Relaxed surfaces of MoAlGe (Fdd2)

Miller indices refer to the conventional cell with roughly a = 4.9 Å, b = 8.9 Å, c = 8.4 Å. A slab's termination, or an adsorbate's site, needn't be the most stable one. Unless it was free, the lattice is the bulk crystal's, which may come from another functional.

A (111) slab (12 Al, 12 Ge and 12 Mo atoms), relaxed in RPBE with the first 17 atoms held:
36
Lattice="5.0977 0 0 2.3568 9.5066 0 0 0 26.0814" pbc="T T F"
Ge 4.639 1.246 6.241
Ge 2.667 3.318 6.988
Ge 3.835 7.952 6.978
Mo 5.245 3.551 7.394
Mo 6.408 8.556 7.418
Mo 1.532 0.891 8.304
Mo 2.764 5.637 8.325
Al 5.314 6.227 8.426
Al 4.044 1.541 8.718
Al 1.562 3.408 9.574
Al 2.741 8.161 9.574
Ge 4.111 3.999 9.874
Ge 5.29 8.753 9.874
Ge 0.384 1.137 10.832
Ge 1.562 5.89 10.832
Mo 2.933 1.784 11.16
Mo 4.111 6.537 11.16
Mo 5.471 3.656 12.124
Mo 6.655 8.424 12.098
Al 2.924 4.334 12.465
Al 4.113 9.07 12.481
Al 4.279 1.443 13.437
Al 5.473 6.213 13.392
Ge 1.734 2.059 13.733
Ge 2.916 6.825 13.71
Ge 4.345 3.923 14.644
Ge 5.511 8.683 14.721
Mo 1.755 4.603 14.994
Mo 2.945 9.327 15.012
Mo 4.293 6.428 15.845
Mo 3.12 1.739 15.95
Al 0.608 2.388 16.386
Al 1.763 7.042 16.425
Al 3.513 4.198 17.108
Al 4.346 8.797 17.227
Ge 4.557 0.247 17.631

A (111) slab (12 Al, 12 Ge and 12 Mo atoms), relaxed in RPBE with the first 19 atoms held:
36
Lattice="5.0977 0 0 2.3568 9.5066 0 0 0 26.0814" pbc="T T F"
Ge 4.566 0.251 5.97
Al 4.357 8.81 6.37
Al 3.527 4.199 6.477
Al 0.618 2.389 7.213
Al 1.767 7.05 7.167
Mo 3.13 1.743 7.65
Mo 4.298 6.436 7.733
Mo 1.769 4.599 8.59
Mo 2.949 9.336 8.585
Ge 4.357 3.93 8.943
Ge 5.514 8.692 8.882
Ge 1.755 2.056 9.874
Ge 2.933 6.809 9.874
Al 4.303 1.465 10.174
Al 5.482 6.218 10.174
Al 2.933 4.327 11.132
Al 4.111 9.08 11.132
Mo 5.482 3.675 11.463
Mo 6.66 8.428 11.463
Mo 2.939 1.788 12.398
Mo 4.119 6.546 12.424
Ge 0.398 1.121 12.743
Ge 1.553 5.915 12.812
Ge 4.138 4.038 13.708
Ge 5.285 8.722 13.714
Al 1.593 3.411 14
Al 2.754 8.175 14.029
Al 4.05 1.549 14.846
Al 5.309 6.235 15.202
Mo 1.541 0.899 15.273
Mo 2.762 5.639 15.274
Mo 5.263 3.551 16.184
Mo 6.406 8.565 16.17
Ge 2.684 3.317 16.591
Ge 3.834 7.973 16.625
Ge 4.644 1.256 17.332

A (111) slab with H added as an adsorbate (24 Al, 24 Ge, 1 H and 24 Mo atoms), relaxed in RPBE with the first 34 atoms held:
73
Lattice="-2.7409 9.5066 0 -10.1955 0 0 0 0 26.0814" pbc="T T F"
Ge -5.557 1.246 6.241
Ge -0.459 1.246 6.241
Ge -7.529 3.318 6.988
Ge -2.431 3.318 6.988
Ge -11.458 7.952 6.978
Ge -6.36 7.952 6.978
Mo -10.049 3.551 7.394
Mo -4.951 3.551 7.394
Mo -8.886 8.556 7.418
Mo -3.788 8.556 7.418
Mo -8.664 0.891 8.304
Mo -3.566 0.891 8.304
Mo -7.431 5.637 8.325
Mo -2.333 5.637 8.325
Al -9.979 6.227 8.426
Al -4.882 6.227 8.426
Al -6.152 1.541 8.718
Al -1.054 1.541 8.718
Al -8.633 3.408 9.574
Al -3.535 3.408 9.574
Al -7.455 8.161 9.574
Al -2.357 8.161 9.574
Ge -11.182 3.999 9.874
Ge -6.084 3.999 9.874
Ge -10.003 8.753 9.874
Ge -4.906 8.753 9.874
Ge -9.811 1.137 10.832
Ge -4.714 1.137 10.832
Ge -8.633 5.89 10.832
Ge -3.535 5.89 10.832
Mo -7.263 1.784 11.16
Mo -2.165 1.784 11.16
Mo -11.182 6.537 11.16
Mo -6.084 6.537 11.16
Mo -9.818 3.65 12.115
Mo -4.729 3.662 12.121
Mo -8.639 8.425 12.096
Mo -3.547 8.424 12.1
Al -7.273 4.335 12.47
Al -2.17 4.332 12.46
Al -11.183 9.071 12.475
Al -6.085 9.07 12.48
Al -0.809 1.441 13.43
Al -5.911 1.453 13.442
Al -9.827 6.217 13.385
Al -4.727 6.216 13.414
Ge -8.453 2.06 13.743
Ge -3.355 2.057 13.724
Ge -7.287 6.821 13.717
Ge -2.184 6.821 13.693
Ge -10.931 3.914 14.632
Ge -5.831 3.951 14.653
Ge -9.789 8.688 14.704
Ge -4.689 8.684 14.726
Mo -8.451 4.631 14.996
Mo -3.296 4.589 14.958
Mo -12.348 9.315 15
Mo -7.256 9.317 15.013
Mo -11.022 6.412 15.839
Mo -1.959 1.74 15.948
Mo -5.923 6.463 15.889
Mo -7.055 1.755 15.979
Al -9.583 2.373 16.371
Al -4.474 2.377 16.36
Al -3.347 7.029 16.417
Al -8.472 7.058 16.42
Al -6.839 4.145 17.058
Al -1.577 4.188 17.101
Al -10.935 8.793 17.217
Al -5.854 8.85 17.237
H -5.681 5.431 17.442
Ge -5.626 0.243 17.638
Ge -0.531 0.234 17.621

A (111) slab with H added as an adsorbate (24 Al, 24 Ge, 1 H and 24 Mo atoms), relaxed in RPBE with the first 34 atoms held:
73
Lattice="-2.7409 9.5066 0 -10.1955 0 0 0 0 26.0814" pbc="T T F"
Ge -5.557 1.246 6.241
Ge -0.459 1.246 6.241
Ge -7.529 3.318 6.988
Ge -2.431 3.318 6.988
Ge -11.458 7.952 6.978
Ge -6.36 7.952 6.978
Mo -10.049 3.551 7.394
Mo -4.951 3.551 7.394
Mo -8.886 8.556 7.418
Mo -3.788 8.556 7.418
Mo -8.664 0.891 8.304
Mo -3.566 0.891 8.304
Mo -7.431 5.637 8.325
Mo -2.333 5.637 8.325
Al -9.979 6.227 8.426
Al -4.882 6.227 8.426
Al -6.152 1.541 8.718
Al -1.054 1.541 8.718
Al -8.633 3.408 9.574
Al -3.535 3.408 9.574
Al -7.455 8.161 9.574
Al -2.357 8.161 9.574
Ge -11.182 3.999 9.874
Ge -6.084 3.999 9.874
Ge -10.003 8.753 9.874
Ge -4.906 8.753 9.874
Ge -9.811 1.137 10.832
Ge -4.714 1.137 10.832
Ge -8.633 5.89 10.832
Ge -3.535 5.89 10.832
Mo -7.263 1.784 11.16
Mo -2.165 1.784 11.16
Mo -11.182 6.537 11.16
Mo -6.084 6.537 11.16
Mo -9.817 3.644 12.125
Mo -4.726 3.654 12.127
Mo -8.636 8.426 12.092
Mo -3.538 8.419 12.095
Al -7.276 4.341 12.464
Al -2.172 4.333 12.458
Al -11.181 9.071 12.481
Al -6.08 9.075 12.477
Al -5.891 1.439 13.414
Al -0.803 1.431 13.438
Al -9.811 6.213 13.372
Al -4.712 6.213 13.395
Ge -3.345 2.061 13.735
Ge -7.272 6.844 13.698
Ge -2.173 6.82 13.703
Ge -8.439 2.055 13.752
Ge -10.938 3.921 14.629
Ge -5.846 3.936 14.63
Ge -9.779 8.685 14.707
Ge -4.685 8.682 14.717
Mo -8.434 4.648 15.004
Mo -3.333 4.585 14.994
Mo -12.344 9.305 15.016
Mo -7.257 9.35 15.021
Mo -10.976 6.396 15.829
Mo -5.913 6.449 15.835
Mo -1.959 1.733 15.962
Mo -7.088 1.762 16.054
Al -9.594 2.36 16.331
Al -4.485 2.367 16.371
Al -3.332 7.009 16.411
Al -8.431 7.067 16.427
Al -6.588 4.222 17.096
Al -1.573 4.185 17.103
Al -10.935 8.721 17.215
Al -5.856 8.796 17.227
H -8.115 2.125 17.498
Ge -0.548 0.184 17.602
Ge -5.624 0.216 17.668

A (111) slab with N added as an adsorbate (24 Al, 24 Ge, 24 Mo and 1 N atoms), relaxed in RPBE with the first 34 atoms held:
73
Lattice="-2.7409 9.5066 0 -10.1955 0 0 0 0 26.0814" pbc="T T F"
Ge -5.557 1.246 6.241
Ge -0.459 1.246 6.241
Ge -7.529 3.318 6.988
Ge -2.431 3.318 6.988
Ge -11.458 7.952 6.978
Ge -6.36 7.952 6.978
Mo -10.049 3.551 7.394
Mo -4.951 3.551 7.394
Mo -8.886 8.556 7.418
Mo -3.788 8.556 7.418
Mo -8.664 0.891 8.304
Mo -3.566 0.891 8.304
Mo -7.431 5.637 8.325
Mo -2.333 5.637 8.325
Al -9.979 6.227 8.426
Al -4.882 6.227 8.426
Al -6.152 1.541 8.718
Al -1.054 1.541 8.718
Al -8.633 3.408 9.574
Al -3.535 3.408 9.574
Al -7.455 8.161 9.574
Al -2.357 8.161 9.574
Ge -11.182 3.999 9.874
Ge -6.084 3.999 9.874
Ge -10.003 8.753 9.874
Ge -4.906 8.753 9.874
Ge -9.811 1.137 10.832
Ge -4.714 1.137 10.832
Ge -8.633 5.89 10.832
Ge -3.535 5.89 10.832
Mo -7.263 1.784 11.16
Mo -2.165 1.784 11.16
Mo -11.182 6.537 11.16
Mo -6.084 6.537 11.16
Mo -9.817 3.661 12.123
Mo -4.726 3.667 12.112
Mo -8.643 8.427 12.095
Mo -3.543 8.419 12.108
Al -7.263 4.341 12.474
Al -2.162 4.321 12.474
Al -11.182 9.076 12.48
Al -6.089 9.069 12.479
Al -5.924 1.446 13.437
Al -0.821 1.451 13.422
Al -9.824 6.217 13.396
Al -4.731 6.182 13.409
Ge -8.465 2.07 13.728
Ge -3.377 2.056 13.699
Ge -7.289 6.833 13.708
Ge -2.189 6.806 13.705
Ge -10.921 3.943 14.712
Ge -5.826 3.932 14.672
Ge -4.684 8.634 14.699
Ge -9.779 8.701 14.721
Mo -3.289 4.532 14.997
Mo -8.424 4.614 14.966
Mo -12.37 9.329 15
Mo -7.216 9.404 15.063
Mo -2.016 1.699 15.903
Mo -5.955 6.433 15.859
Mo -11.026 6.459 15.851
Mo -7.103 1.75 15.954
Al -9.597 2.411 16.414
Al -3.368 7.008 16.431
Al -4.616 2.358 16.479
Al -8.451 7.044 16.452
N -3.053 3.261 16.909
Al -6.749 4.221 17.125
Al -5.851 8.733 17.242
Al -10.997 8.817 17.222
Al -1.684 4.449 17.304
Ge -5.706 0.152 17.648
Ge -0.557 0.307 17.607

A (111) slab with N added as an adsorbate (24 Al, 24 Ge, 24 Mo and 1 N atoms), relaxed in RPBE with the first 34 atoms held:
73
Lattice="-2.7409 9.5066 0 -10.1955 0 0 0 0 26.0814" pbc="T T F"
Ge -5.557 1.246 6.241
Ge -0.459 1.246 6.241
Ge -7.529 3.318 6.988
Ge -2.431 3.318 6.988
Ge -11.458 7.952 6.978
Ge -6.36 7.952 6.978
Mo -10.049 3.551 7.394
Mo -4.951 3.551 7.394
Mo -8.886 8.556 7.418
Mo -3.788 8.556 7.418
Mo -8.664 0.891 8.304
Mo -3.566 0.891 8.304
Mo -7.431 5.637 8.325
Mo -2.333 5.637 8.325
Al -9.979 6.227 8.426
Al -4.882 6.227 8.426
Al -6.152 1.541 8.718
Al -1.054 1.541 8.718
Al -8.633 3.408 9.574
Al -3.535 3.408 9.574
Al -7.455 8.161 9.574
Al -2.357 8.161 9.574
Ge -11.182 3.999 9.874
Ge -6.084 3.999 9.874
Ge -10.003 8.753 9.874
Ge -4.906 8.753 9.874
Ge -9.811 1.137 10.832
Ge -4.714 1.137 10.832
Ge -8.633 5.89 10.832
Ge -3.535 5.89 10.832
Mo -7.263 1.784 11.16
Mo -2.165 1.784 11.16
Mo -11.182 6.537 11.16
Mo -6.084 6.537 11.16
Mo -9.821 3.657 12.117
Mo -4.723 3.653 12.123
Mo -8.632 8.411 12.096
Mo -3.541 8.425 12.098
Al -7.267 4.331 12.455
Al -2.177 4.335 12.472
Al -11.183 9.07 12.465
Al -6.081 9.07 12.466
Al -5.894 1.424 13.431
Al -0.792 1.476 13.435
Al -9.82 6.209 13.391
Al -4.72 6.218 13.39
Ge -3.346 2.047 13.747
Ge -8.438 2.065 13.729
Ge -7.275 6.814 13.704
Ge -2.184 6.826 13.714
Ge -5.856 3.886 14.624
Ge -10.937 3.954 14.659
Ge -9.794 8.688 14.68
Ge -4.652 8.738 14.67
Mo -8.416 4.629 14.986
Mo -3.363 4.629 14.989
Mo -12.338 9.332 15.018
Mo -7.241 9.28 14.984
Mo -11.031 6.426 15.862
Mo -7.031 1.678 15.954
Mo -1.927 1.793 15.982
Mo -5.82 6.437 16.014
Al -9.519 2.494 16.349
Al -8.471 7.054 16.297
Al -4.461 2.371 16.388
Al -3.222 7.136 16.564
Al -6.744 4.078 17.061
Al -1.636 4.231 17.126
Al -10.885 8.762 17.231
Al -5.793 9.102 17.243
N -4.981 7.344 17.435
Ge -5.6 0.184 17.636
Ge -0.328 0.438 17.638

A (113) slab (8 Al, 8 Ge and 8 Mo atoms), relaxed in RPBE with the first 12 atoms held:
24
Lattice="5.0977 0 0 -1.5625 7.7164 0 0 0 22.2914" pbc="T T F"
Al 3.919 2.099 9.688
Mo 0 4.658 9.667
Ge 1.178 7.22 9.652
Ge 1.37 2.464 10.242
Al 2.549 5.06 10.278
Mo -1.37 7.618 10.258
Mo 2.741 1.067 12.029
Ge 3.919 3.628 12.013
Al 0 6.224 12.049
Al 0.192 1.468 12.64
Mo 1.37 4.027 12.619
Ge 2.549 6.589 12.604
Ge -0.031 3.08 7.276
Al 1.216 5.766 7.355
Mo 4.028 0.538 7.551
Al 1.495 0.932 7.758
Ge 3.732 5.994 7.84
Mo 2.544 3.489 7.988
Mo 3.906 5.208 14.263
Al 2.62 2.629 14.476
Ge -0.054 7.68 14.645
Mo 4.068 0.411 14.736
Ge 0.011 3.003 15.003
Al 1.39 5.491 15.003

A (113) slab (8 Al, 8 Ge and 8 Mo atoms), relaxed in RPBE with the first 12 atoms held:
24
Lattice="5.0977 0 0 -1.5625 7.7164 0 0 0 22.2914" pbc="T T F"
Ge -0.031 3.08 6.026
Al 1.216 5.766 6.105
Mo 4.028 0.538 6.301
Al 1.495 0.932 6.508
Ge 3.732 5.994 6.59
Mo 2.544 3.489 6.738
Al 3.919 2.099 8.438
Mo 0 4.658 8.417
Ge 1.178 7.22 8.402
Ge 1.37 2.464 8.992
Al 2.549 5.06 9.028
Mo -1.37 7.618 9.008
Ge 3.907 3.63 10.839
Al -0.013 6.269 10.866
Mo 2.858 1.075 11.02
Mo 1.348 4.043 11.319
Ge 2.549 6.52 11.263
Al 0.319 1.512 11.383
Mo 3.857 5.241 13.04
Mo 3.913 0.513 13.328
Al 2.541 2.788 13.365
Ge -0.19 7.671 13.41
Al 1.348 5.51 13.724
Ge -0.029 3.035 13.767

A (113) slab (8 Al, 8 Ge and 8 Mo atoms), relaxed in RPBE with the first 12 atoms held:
24
Lattice="5.0977 0 0 -1.5625 7.7164 0 0 0 22.2914" pbc="T T F"
Ge 0.011 3.003 6.038
Al 1.39 5.491 6.038
Mo 4.068 0.411 6.306
Ge -0.054 7.68 6.397
Al 2.62 2.629 6.565
Mo 3.906 5.208 6.779
Al 0.192 1.468 8.402
Mo 1.37 4.027 8.422
Ge 2.549 6.589 8.438
Mo 2.741 1.067 9.012
Ge 3.919 3.628 9.028
Al 0 6.224 8.992
Al 2.586 5.06 10.824
Ge 1.373 2.453 10.856
Mo -1.433 7.627 10.996
Al 3.913 2.193 11.267
Ge 1.101 7.202 11.311
Mo 0.05 4.648 11.372
Mo 2.61 3.473 13.093
Mo 4.171 0.482 13.303
Ge 3.801 5.874 13.333
Al 1.633 0.916 13.364
Al 1.272 5.76 13.638
Ge 0.033 3.045 13.772

A (113) slab with H added as an adsorbate (16 Al, 16 Ge, 1 H and 16 Mo atoms), relaxed in RPBE with the first 24 atoms held:
49
Lattice="3.5353 7.7164 0 -6.6602 7.7164 0 0 0 22.2914" pbc="T T F"
Ge -0.031 3.08 6.026
Ge -1.593 10.797 6.026
Al -3.881 5.766 6.105
Al 1.216 5.766 6.105
Mo -2.632 8.254 6.301
Mo 2.465 8.254 6.301
Al -5.165 8.649 6.508
Al -0.067 8.649 6.508
Ge -1.365 5.994 6.59
Ge -2.928 13.71 6.59
Mo -2.553 3.489 6.738
Mo -4.116 11.205 6.738
Al -1.178 2.099 8.438
Mo 0 4.658 8.417
Ge -3.919 7.22 8.402
Ge 1.178 7.22 8.402
Al -2.741 9.816 8.438
Mo -1.562 12.374 8.417
Al -2.549 5.06 9.028
Mo -6.468 7.618 9.008
Mo -1.37 7.618 9.008
Ge -5.29 10.18 8.992
Ge -0.192 10.18 8.992
Al -4.111 12.776 9.028
Ge -1.2 3.635 10.849
Ge -2.759 11.344 10.845
Al -5.099 6.267 10.851
Al -0.01 6.274 10.863
Mo -3.802 8.771 10.985
Mo 1.299 8.799 11.037
Mo 1.349 4.045 11.315
Ge -2.547 6.512 11.262
Ge 2.568 6.527 11.264
Mo -0.23 11.76 11.326
Al 0.326 1.525 11.37
Al -1.25 9.226 11.385
Mo -1.244 5.257 13.052
Mo -2.824 12.937 13.089
Mo -2.74 8.199 13.331
Mo 2.354 8.281 13.304
Al -4.121 10.429 13.301
Ge -5.29 7.671 13.387
Ge -0.18 7.698 13.435
Al 0.985 10.538 13.394
Al 1.32 5.571 13.619
Al -3.764 5.498 13.745
Ge -0.011 3.049 13.775
Ge -1.58 10.725 13.777
H -3.882 12.694 14.575

A (113) slab with H added as an adsorbate (16 Al, 16 Ge, 1 H and 16 Mo atoms), relaxed in RPBE with the first 24 atoms held:
49
Lattice="3.5353 7.7164 0 -6.6602 7.7164 0 0 0 22.2914" pbc="T T F"
Ge 0.011 3.003 6.038
Al -3.708 5.491 6.038
Al 1.39 5.491 6.038
Ge -1.552 10.719 6.038
Mo -2.593 8.127 6.306
Mo 2.505 8.127 6.306
Ge -5.152 7.68 6.397
Ge -0.054 7.68 6.397
Al -4.04 10.346 6.565
Al 1.058 10.346 6.565
Mo -1.192 5.208 6.779
Mo -2.754 12.924 6.779
Al 0.192 1.468 8.402
Mo 1.37 4.027 8.422
Ge -2.549 6.589 8.438
Ge 2.549 6.589 8.438
Al -1.37 9.185 8.402
Mo -0.192 11.743 8.422
Ge -1.178 3.628 9.028
Al -5.098 6.224 8.992
Al 0 6.224 8.992
Mo -3.919 8.783 9.012
Mo 1.178 8.783 9.012
Ge -2.741 11.345 9.028
Al -2.524 5.065 10.808
Ge -5.28 10.192 10.834
Ge -0.197 10.171 10.841
Al -4.075 12.787 10.823
Mo -1.412 7.606 10.92
Mo -6.522 7.635 11.012
Al -1.181 2.2 11.259
Ge 1.101 7.199 11.31
Al -2.742 9.868 11.299
Mo 0.036 4.66 11.366
Ge -3.963 7.215 11.351
Mo -1.529 12.369 11.381
Mo -2.502 3.464 13.082
Mo -4.054 11.219 13.085
Ge -1.307 5.908 13.311
Mo 2.596 8.219 13.3
Al 0.011 8.639 13.261
Al -5.077 8.756 13.314
Mo -2.582 8.2 13.422
Ge -2.863 13.61 13.376
Al 1.257 5.771 13.638
Al -3.822 5.672 13.659
Ge 0.006 3.09 13.789
Ge -1.552 10.76 13.761
H -3.926 7.444 14.421

A (113) slab with N added as an adsorbate (16 Al, 16 Ge, 16 Mo and 1 N atoms), relaxed in RPBE with the first 24 atoms held:
49
Lattice="3.5353 7.7164 0 -6.6602 7.7164 0 0 0 22.2914" pbc="T T F"
Ge 0.011 3.003 6.038
Al -3.708 5.491 6.038
Al 1.39 5.491 6.038
Ge -1.552 10.719 6.038
Mo -2.593 8.127 6.306
Mo 2.505 8.127 6.306
Ge -5.152 7.68 6.397
Ge -0.054 7.68 6.397
Al -4.04 10.346 6.565
Al 1.058 10.346 6.565
Mo -1.192 5.208 6.779
Mo -2.754 12.924 6.779
Al 0.192 1.468 8.402
Mo 1.37 4.027 8.422
Ge -2.549 6.589 8.438
Ge 2.549 6.589 8.438
Al -1.37 9.185 8.402
Mo -0.192 11.743 8.422
Ge -1.178 3.628 9.028
Al -5.098 6.224 8.992
Al 0 6.224 8.992
Mo -3.919 8.783 9.012
Mo 1.178 8.783 9.012
Ge -2.741 11.345 9.028
Al -2.533 5.076 10.793
Al -4.08 12.759 10.816
Mo -1.409 7.617 10.854
Ge -5.284 10.155 10.858
Ge -0.197 10.169 10.866
Mo -6.539 7.631 11.007
Al -1.191 2.196 11.266
Ge 1.083 7.2 11.313
Ge -3.968 7.252 11.338
Al -2.724 9.895 11.253
Mo 0.03 4.639 11.376
Mo -1.513 12.398 11.409
Mo -2.508 3.501 13.077
Mo -4.065 11.145 13.079
Ge -1.329 5.957 13.216
Mo 2.547 8.196 13.303
Al -0.017 8.655 13.321
Ge -2.941 13.585 13.278
Mo -2.644 8.272 13.466
Al -5.148 8.615 13.532
Al 1.213 5.739 13.641
Ge -0.021 3.052 13.807
Al -3.894 5.613 13.832
Ge -1.551 10.774 13.858
N -3.884 7.39 14.558

A (113) slab with N added as an adsorbate (16 Al, 16 Ge, 16 Mo and 1 N atoms), relaxed in RPBE with the first 24 atoms held:
49
Lattice="3.5353 7.7164 0 -6.6602 7.7164 0 0 0 22.2914" pbc="T T F"
Ge -0.031 3.08 6.026
Ge -1.593 10.797 6.026
Al -3.881 5.766 6.105
Al 1.216 5.766 6.105
Mo -2.632 8.254 6.301
Mo 2.465 8.254 6.301
Al -5.165 8.649 6.508
Al -0.067 8.649 6.508
Ge -1.365 5.994 6.59
Ge -2.928 13.71 6.59
Mo -2.553 3.489 6.738
Mo -4.116 11.205 6.738
Al -1.178 2.099 8.438
Mo 0 4.658 8.417
Ge -3.919 7.22 8.402
Ge 1.178 7.22 8.402
Al -2.741 9.816 8.438
Mo -1.562 12.374 8.417
Al -2.549 5.06 9.028
Mo -6.468 7.618 9.008
Mo -1.37 7.618 9.008
Ge -5.29 10.18 8.992
Ge -0.192 10.18 8.992
Al -4.111 12.776 9.028
Ge -1.18 3.603 10.794
Ge -2.759 11.35 10.848
Al -5.132 6.265 10.879
Al -0.022 6.259 10.853
Mo 1.243 8.795 10.892
Mo -3.851 8.792 10.972
Ge -2.567 6.546 11.231
Mo 1.348 4.037 11.311
Ge 2.52 6.562 11.272
Al 0.272 1.487 11.435
Al -1.282 9.226 11.358
Mo -0.197 11.772 11.354
Mo -2.876 12.963 13.047
Mo -1.359 5.357 13.182
Ge -0.05 7.831 13.3
Al 1.04 10.416 13.267
Al -4.116 10.473 13.332
Mo -2.64 8.154 13.405
Mo 2.449 8.157 13.437
Ge -5.234 7.689 13.451
Al 1.299 5.514 13.736
Ge 0.002 3.051 13.828
Al -3.995 5.335 13.808
Ge -1.607 10.679 13.821
N -2.474 6.258 14.404

A (110) slab (8 Al, 8 Ge and 8 Mo atoms), relaxed in RPBE:
24
Lattice="5.0977 0 0 0 8.4794 0 0 0 21.0273" pbc="T T F"
Al 4.916 0.709 7.14
Ge 4.776 3.717 7.148
Al 2.114 2.539 7.164
Ge 2.26 5.797 7.186
Mo 4.85 6.454 7.459
Mo 2.39 8.386 7.523
Mo 3.661 2.156 9.307
Mo 1.18 4.183 9.305
Ge 1.11 1.341 9.432
Al 3.712 5.019 9.408
Al 1.24 7.042 9.538
Ge 3.799 7.777 9.548
Al 5.037 2.802 11.49
Ge 2.477 3.537 11.479
Al 2.564 0.779 11.619
Ge 0.069 5.581 11.596
Mo 2.615 6.395 11.721
Mo 5.096 8.423 11.722
Mo 3.886 4.147 13.504
Mo 1.427 2.214 13.568
Ge 4.016 1.557 13.841
Al 1.361 4.949 13.887
Al 4.162 6.779 13.863
Ge 1.5 7.956 13.879

A (110) slab with H added as an adsorbate (16 Al, 16 Ge, 1 H and 16 Mo atoms), relaxed in RPBE with the first 24 atoms held:
49
Lattice="5.0977 8.4794 0 -5.0977 8.4794 0 0 0 21.0273" pbc="T T F"
Al -0.182 0.709 5.89
Ge -0.322 3.717 5.898
Ge -2.838 5.797 5.936
Ge 2.26 5.797 5.936
Al -0.182 9.188 5.89
Al -2.984 11.018 5.914
Al 2.114 11.018 5.914
Ge -0.322 12.196 5.898
Mo -0.248 6.454 6.209
Mo -0.248 14.934 6.209
Mo -2.708 8.386 6.273
Mo 2.39 8.386 6.273
Mo 1.18 4.183 8.055
Mo -1.437 10.635 8.057
Mo 3.661 10.635 8.057
Mo 1.18 12.663 8.055
Al -1.386 5.019 8.158
Ge -3.988 9.82 8.182
Ge 1.11 9.82 8.182
Al -1.386 13.498 8.158
Al -3.858 7.042 8.288
Al 1.24 7.042 8.288
Ge -1.298 7.777 8.298
Ge 3.799 7.777 8.298
Al -0.045 2.802 10.249
Al -0.05 11.269 10.242
Ge -2.603 12.015 10.22
Ge 2.485 12.001 10.218
Ge 0.062 5.582 10.297
Ge 0.065 14.055 10.34
Al -2.528 9.266 10.373
Al 2.577 9.25 10.376
Mo -2.48 6.381 10.48
Mo 2.618 6.393 10.471
Mo 0.006 8.411 10.457
Mo 0.01 16.901 10.474
Mo -1.211 4.174 12.23
Mo -3.609 10.736 12.346
Mo 1.45 10.685 12.318
Mo -1.229 12.578 12.304
Al 1.311 5.057 12.561
Al -0.943 6.813 12.61
Ge -3.581 7.953 12.635
Ge 1.503 7.955 12.643
Ge -1.028 9.968 12.561
Ge 4.056 10.059 12.576
Al 1.341 13.406 12.618
Al -0.932 15.233 12.61
H -2.742 12.184 13.4

A (110) slab with H added as an adsorbate (16 Al, 16 Ge, 1 H and 16 Mo atoms), relaxed in RPBE with the first 24 atoms held:
49
Lattice="5.0977 8.4794 0 -5.0977 8.4794 0 0 0 21.0273" pbc="T T F"
Al -0.182 0.709 5.89
Ge -0.322 3.717 5.898
Ge -2.838 5.797 5.936
Ge 2.26 5.797 5.936
Al -0.182 9.188 5.89
Al -2.984 11.018 5.914
Al 2.114 11.018 5.914
Ge -0.322 12.196 5.898
Mo -0.248 6.454 6.209
Mo -0.248 14.934 6.209
Mo -2.708 8.386 6.273
Mo 2.39 8.386 6.273
Mo 1.18 4.183 8.055
Mo -1.437 10.635 8.057
Mo 3.661 10.635 8.057
Mo 1.18 12.663 8.055
Al -1.386 5.019 8.158
Ge -3.988 9.82 8.182
Ge 1.11 9.82 8.182
Al -1.386 13.498 8.158
Al -3.858 7.042 8.288
Al 1.24 7.042 8.288
Ge -1.298 7.777 8.298
Ge 3.799 7.777 8.298
Al -0.043 2.787 10.209
Al -0.057 11.284 10.223
Ge -2.616 12.02 10.234
Ge 2.497 12.009 10.264
Ge 0.06 14.054 10.335
Ge 0.058 5.579 10.353
Mo -2.493 6.403 10.448
Al 2.572 9.243 10.359
Al -2.527 9.252 10.364
Mo 2.612 6.396 10.457
Mo 0.022 8.447 10.47
Mo 0.014 16.891 10.488
Mo 1.378 10.639 12.3
Mo -3.714 10.686 12.307
Mo -1.187 12.599 12.254
Mo -1.189 4.15 12.352
Al 1.394 4.965 12.63
Al -0.943 6.799 12.58
Ge -3.583 7.907 12.643
Ge -1.131 10.016 12.597
Ge 3.972 10.03 12.567
Al 1.372 13.397 12.61
Al -0.932 15.228 12.611
Ge 1.484 7.921 12.658
H -2.081 5.111 13.595

A (110) slab with N added as an adsorbate (16 Al, 16 Ge, 16 Mo and 1 N atoms), relaxed in RPBE with the first 24 atoms held:
49
Lattice="5.0977 8.4794 0 -5.0977 8.4794 0 0 0 21.0273" pbc="T T F"
Al -0.182 0.709 5.89
Ge -0.322 3.717 5.898
Ge -2.838 5.797 5.936
Ge 2.26 5.797 5.936
Al -0.182 9.188 5.89
Al -2.984 11.018 5.914
Al 2.114 11.018 5.914
Ge -0.322 12.196 5.898
Mo -0.248 6.454 6.209
Mo -0.248 14.934 6.209
Mo -2.708 8.386 6.273
Mo 2.39 8.386 6.273
Mo 1.18 4.183 8.055
Mo -1.437 10.635 8.057
Mo 3.661 10.635 8.057
Mo 1.18 12.663 8.055
Al -1.386 5.019 8.158
Ge -3.988 9.82 8.182
Ge 1.11 9.82 8.182
Al -1.386 13.498 8.158
Al -3.858 7.042 8.288
Al 1.24 7.042 8.288
Ge -1.298 7.777 8.298
Ge 3.799 7.777 8.298
Al -0.061 11.254 10.248
Ge -2.625 11.999 10.225
Ge 2.462 12.026 10.216
Al -0.068 2.817 10.256
Ge 0.105 5.604 10.315
Al 2.608 9.339 10.302
Ge 0.047 14.05 10.325
Al -2.522 9.24 10.385
Mo -2.485 6.328 10.504
Mo 2.631 6.4 10.459
Mo 0.038 8.428 10.468
Mo 0.008 16.891 10.473
Mo -1.222 4.374 12.301
Mo -3.642 10.677 12.309
Mo 1.451 10.701 12.34
Mo -1.244 12.554 12.275
Ge 1.785 8.068 12.474
Al -1.028 7.13 12.588
Ge -1.054 9.971 12.638
Ge 4.028 10.192 12.638
Al 1.274 13.378 12.587
Ge -3.671 7.925 12.676
Al -0.936 15.172 12.659
Al 1.447 5.009 12.761
N -0.263 5.586 13.445
